Relaxed point defects in Zn2Be8Te9Po (Pm)

Each is one defect in a periodic cell, named by the atoms that it adds and removes. Nearby atoms may have rearranged, and its site needn't be the most stable one. Unless it was free, the lattice is the bulk crystal's, which may come from another functional.

One interstitial H atom (Be32HPo4Te36Zn8, charge -1), loosely relaxed in r2SCAN+rVV10:
81
Lattice="7.0351 -8.1221 -0.0002 7.0351 8.1221 -0.0002 -2.346 0 16.6567" pbc="T T T"
Zn 3.475 -2.033 0.002
Zn 7.104 -0.077 0
Zn 10.48 2.003 0.014
Zn 3.447 2.054 0.017
Zn 10.398 -2.035 0.051
Te 7.036 -4.067 2.606
Te 3.518 -2.031 2.614
Te 10.542 -2.031 2.642
Te 0 -0.002 2.595
Te 7.032 0.003 2.609
Te 3.498 2.036 2.626
Te 10.534 2.023 2.623
Te 7.039 4.062 2.595
Be 5.855 -6.095 3.379
Be 9.365 -4.059 3.419
Be 5.866 -2.033 3.39
Be 2.337 -0.008 3.399
Be 9.363 -0.003 3.417
Be 5.856 2.035 3.377
Be 9.375 4.066 3.401
Be 5.855 6.09 3.383
Te 5.862 -6.104 5.826
Te 5.856 -2.029 5.838
Te 2.338 -0.025 5.834
Te 5.861 2.039 5.824
Te 9.371 4.084 5.836
Te 5.842 6.093 5.821
Te 9.367 -4.069 5.854
Te 9.366 0.006 5.851
Be 4.685 -4.065 6.614
Be 8.203 -2.031 6.641
Be 4.684 0.004 6.62
Be 11.711 -0.003 6.629
Be 1.178 2.002 6.619
Be 8.212 2.057 6.619
Be 4.678 4.064 6.626
Be 1.122 -2.031 6.685
Te 4.767 -4.133 9.043
Te 4.769 0.071 9.05
Te 1.209 1.953 9.046
Te 8.245 2.109 9.046
Te 1.166 -2.033 9.08
Te 8.215 -2.033 9.073
Te 11.711 0 9.067
Te 4.671 4.061 9.064
Be 7.104 -4.166 9.818
Be 10.548 -2.03 9.845
Be -0.017 -0.065 9.84
Be 7.108 0.103 9.817
Be 7.014 4.124 9.839
Be 3.527 2.026 9.853
Be 10.563 2.034 9.854
Be 4.424 -2.033 10.231
H 5.752 -2.029 10.765
Be 5.782 -2.033 12.191
Te 7.048 -4.134 12.266
Te 10.54 -2.031 12.297
Te -0.054 0 12.309
Te 7.043 0.069 12.264
Te 3.503 2.027 12.3
Te 10.536 2.028 12.301
Te 6.986 4.058 12.308
Te 3.363 -2.03 12.383
Be 5.836 -6.099 13.123
Be 2.28 -4.102 13.079
Be 2.277 0.039 13.079
Be 9.359 -0.004 13.063
Be 5.837 2.037 13.123
Be 2.329 4.061 13.062
Be 5.844 6.089 13.12
Te 5.85 -2.032 15.479
Te 5.832 -6.074 15.567
Po 2.337 -4.089 15.591
Po 2.337 0.024 15.59
Po 9.365 -0.035 15.578
Te 5.83 2.008 15.567
Po 2.329 4.09 15.577
Te 5.856 6.087 15.561
Zn -2.301 0.005 16.638
Zn 4.731 4.05 16.638
Zn 4.761 -3.989 16.654

One interstitial H atom (Be64HPo8Te72Zn16, charge +1), loosely relaxed in r2SCAN+rVV10:
161
Lattice="0 -16.2441 0 14.0702 -8.1221 -0.0004 -2.346 0 16.6567" pbc="T T T"
Zn 7.094 -20.302 0.013
Zn 10.473 -18.267 0.021
Zn 0.003 -16.24 0.014
Zn 7.152 -16.189 0.01
Zn 10.558 -14.211 0.033
Zn 7.101 -12.181 0.014
Zn 3.486 -10.228 0.016
Zn 10.475 -10.156 0.021
Zn 0.043 -8.125 0.004
Zn 7.078 -8.106 0.008
Zn 10.507 -6.089 0.032
Zn 0.044 -4.035 0
Zn 3.412 -6.179 0.064
Zn 3.35 -2.21 0.115
Zn 3.279 -14.14 0.15
Te 10.539 -22.329 2.629
Te 7.04 -20.299 2.612
Te 10.538 -18.267 2.623
Te -0.007 -16.237 2.61
Te 7.04 -16.23 2.605
Te 10.548 -14.205 2.63
Te -0.002 -12.174 2.602
Te 7.041 -12.174 2.613
Te 3.51 -10.153 2.622
Te 10.537 -10.145 2.622
Te 0.002 -8.115 2.607
Te 7.037 -8.113 2.61
Te 3.503 -6.091 2.648
Te 0.005 -4.048 2.604
Te 3.519 -18.258 2.66
Te 3.499 -14.208 2.688
Be 12.89 -22.323 3.387
Be 9.379 -20.299 3.414
Be 5.89 -18.27 3.394
Be 12.893 -18.267 3.386
Be 2.312 -16.236 3.428
Be 9.384 -16.237 3.412
Be 5.878 -14.2 3.397
Be 12.9 -14.208 3.388
Be 2.323 -12.159 3.427
Be 9.38 -12.176 3.414
Be 5.862 -10.144 3.391
Be 12.888 -10.148 3.387
Be 2.332 -8.128 3.418
Be 9.373 -8.116 3.413
Be 5.865 -6.089 3.395
Be 2.328 -4.064 3.422
Te 12.894 -22.33 5.832
Te 5.863 -18.266 5.837
Te 12.892 -18.267 5.833
Te 9.373 -16.234 5.849
Te 5.861 -14.204 5.839
Te 12.897 -14.206 5.834
Te 5.861 -10.144 5.836
Te 12.891 -10.147 5.831
Te 5.861 -6.085 5.839
Te 9.373 -20.299 5.852
Te 2.334 -16.242 5.857
Te 2.333 -12.171 5.858
Te 9.374 -12.175 5.851
Te 2.338 -8.122 5.855
Te 9.372 -8.115 5.85
Te 2.335 -4.053 5.856
Be 11.722 -20.299 6.62
Be 8.208 -18.268 6.637
Be 4.688 -16.238 6.621
Be 11.723 -16.238 6.621
Be 1.161 -14.205 6.634
Be 8.205 -14.205 6.639
Be 4.687 -12.171 6.621
Be 11.722 -12.179 6.622
Be 1.159 -10.145 6.641
Be 8.203 -10.146 6.638
Be 4.687 -8.118 6.628
Be 11.72 -8.116 6.618
Be 1.165 -6.091 6.636
Be 8.203 -6.086 6.64
Be 4.688 -4.057 6.622
Be 1.157 -2.027 6.637
Te 11.716 -20.296 9.06
Te 8.198 -18.266 9.079
Te 4.687 -16.24 9.061
Te 11.717 -16.234 9.061
Te 1.161 -14.202 9.074
Te 8.198 -14.203 9.08
Te 4.689 -12.167 9.06
Te 11.717 -12.175 9.062
Te 1.156 -10.142 9.082
Te 8.2 -10.139 9.08
Te 4.68 -8.114 9.07
Te 11.714 -8.111 9.057
Te 1.161 -6.082 9.079
Te 8.194 -6.081 9.083
Te 4.681 -4.051 9.063
Te 1.158 -2.024 9.078
Be 10.547 -22.326 9.849
Be 3.509 -18.269 9.843
Be 10.551 -18.266 9.85
Be -0.019 -16.234 9.84
Be 3.52 -14.202 9.819
Be 10.553 -10.144 9.848
Be 7.02 -20.295 9.863
Be 7.026 -16.237 9.861
Be 10.55 -14.207 9.851
Be -0.018 -12.174 9.855
Be 7.027 -12.172 9.86
Be 3.507 -10.146 9.854
Be -0.018 -8.112 9.861
Be 7.02 -8.113 9.864
Be 3.511 -6.083 9.851
Be -0.017 -4.056 9.855
Te 10.549 -22.328 12.294
Te 7.015 -20.295 12.311
Te 3.516 -18.268 12.299
Te 10.554 -18.27 12.294
Te -0.017 -16.231 12.288
Te 7.024 -16.238 12.309
Te 3.538 -14.194 12.264
Te 10.552 -14.207 12.295
Te -0.021 -12.176 12.304
Te 7.026 -12.171 12.307
Te 3.515 -10.151 12.304
Te 10.559 -10.143 12.295
Te -0.02 -8.114 12.309
Te 7.017 -8.114 12.311
Te 3.517 -6.087 12.3
Te -0.019 -4.06 12.304
Be 2.342 -16.22 12.945
Be 9.368 -20.296 13.045
Be 9.376 -16.241 13.045
Be 2.326 -12.189 13.023
Be 9.377 -12.177 13.043
Be 2.326 -8.12 13.043
Be 9.37 -8.116 13.042
Be 2.324 -4.059 13.028
Be 5.861 -18.263 13.109
Be -1.18 -14.204 13.092
Be 5.878 -14.205 13.106
Be -1.179 -10.146 13.115
Be 5.859 -10.147 13.113
Be -1.182 -6.091 13.114
Be 5.86 -6.084 13.117
Be -1.166 -2.026 13.079
Po 2.388 -16.067 15.5
Te -1.245 -14.215 15.545
Te -1.179 -1.99 15.536
Po 9.356 -20.295 15.558
Te 5.816 -18.257 15.558
Po 9.383 -16.258 15.558
Te 5.908 -14.18 15.554
Po 2.363 -12.313 15.556
Po 9.389 -12.165 15.556
Te -1.165 -10.152 15.561
Te 5.83 -10.144 15.558
Po 2.343 -8.164 15.564
Po 9.359 -8.127 15.555
Te -1.203 -6.079 15.562
Te 5.859 -6.086 15.563
Po 2.351 -4.148 15.563
H 2.332 -17.901 15.707
Zn -2.332 -12.151 16.652
